Relaxed structures: GaAs0.3125Sb0.6875/In0.6875Al0.3125As on InAs(001)

Each layer is strained to the substrate's lattice, and an alloy is one quasirandom cell.

A superlattice of the two layers (Al6As33Ga24In18Sb15), relaxed in r2SCAN:
96
Lattice="8.6069 0 0 0 8.6069 0 0 0 34.9876" pbc="T T T"
Ga 0.014 4.323 0.697
Ga 4.29 4.296 0.788
Ga 0.085 8.581 0.843
Ga 4.205 0.002 0.906
Sb 6.489 4.318 2.249
Sb 2.118 4.31 2.263
As 2.119 8.591 2.292
Sb 6.476 8.595 2.321
Ga 2.057 2.06 3.67
Ga 2.131 6.536 3.735
Ga 6.575 2.178 3.772
Ga 6.47 6.432 3.835
As 0.044 2.153 5.142
Sb 4.283 2.154 5.121
As 0.03 6.458 5.138
As 4.27 6.451 5.117
Ga 0.102 4.315 6.504
Ga 4.3 8.505 6.505
Ga 0.01 8.604 6.451
Ga 4.196 4.401 6.554
As 2.14 4.33 7.96
Sb 6.462 4.326 7.981
Sb 2.142 8.598 7.991
Sb 6.469 8.593 7.985
Ga 2.151 2.272 9.386
Ga 2.135 6.352 9.411
Ga 6.452 2.149 9.497
Ga 6.474 6.467 9.527
Sb 0.036 2.174 10.986
Sb 4.264 2.169 10.98
Sb 0.041 6.439 10.993
Sb 4.266 6.445 10.982
Ga 4.177 0.004 12.522
Ga 0.001 4.319 12.527
Ga 4.303 4.306 12.518
Ga 0.127 8.596 12.505
Sb 6.47 8.604 13.915
Sb 2.154 4.316 14.036
Sb 6.453 4.324 14.042
As 2.136 8.596 13.973
Ga 2.079 2.033 15.399
Ga 6.54 2.113 15.469
Ga 6.439 6.516 15.532
Ga 2.164 6.577 15.468
As 0.024 2.107 16.798
As 0.014 6.5 16.792
Sb 4.29 2.031 16.872
As 4.287 6.597 16.873
In 0.029 4.309 18.276
In 4.278 4.398 18.344
Al 4.297 8.51 18.443
In 0.003 8.598 18.389
As 6.473 4.303 19.789
As 2.251 8.584 19.839
As 6.355 8.593 19.817
As 2.135 4.316 19.853
In 6.414 2.165 21.337
In 6.441 6.43 21.328
In 2.194 2.155 21.358
In 2.171 6.443 21.389
As 8.601 2.145 22.822
As 8.585 6.455 22.83
As 4.31 2.256 22.944
As 4.333 6.34 22.907
Al 4.324 4.318 24.341
In 8.58 4.307 24.348
In 4.329 8.585 24.323
In 8.577 8.597 24.335
As 2.263 4.401 25.729
As 6.337 4.298 25.822
As 2.153 8.506 25.795
As 6.45 0.001 25.888
Al 2.188 6.444 27.144
Al 6.421 6.448 27.147
In 2.192 2.162 27.159
Al 6.417 2.154 27.158
As 8.604 6.422 28.383
As 8.501 2.177 28.479
As 4.309 6.542 28.509
As 4.413 2.062 28.604
In 8.586 8.578 29.922
In 4.338 4.323 29.997
In 8.57 4.327 29.994
Al 4.325 8.586 29.954
As 2.25 8.606 31.32
As 6.357 8.583 31.375
As 2.153 4.299 31.455
As 6.452 4.316 31.559
In 2.169 2.111 32.918
In 2.186 6.49 32.907
In 6.435 2.084 32.973
In 6.424 6.515 33.002
As 0.033 6.502 34.431
As 0.022 2.1 34.463
As 4.277 2.114 34.512
As 4.27 6.487 34.529
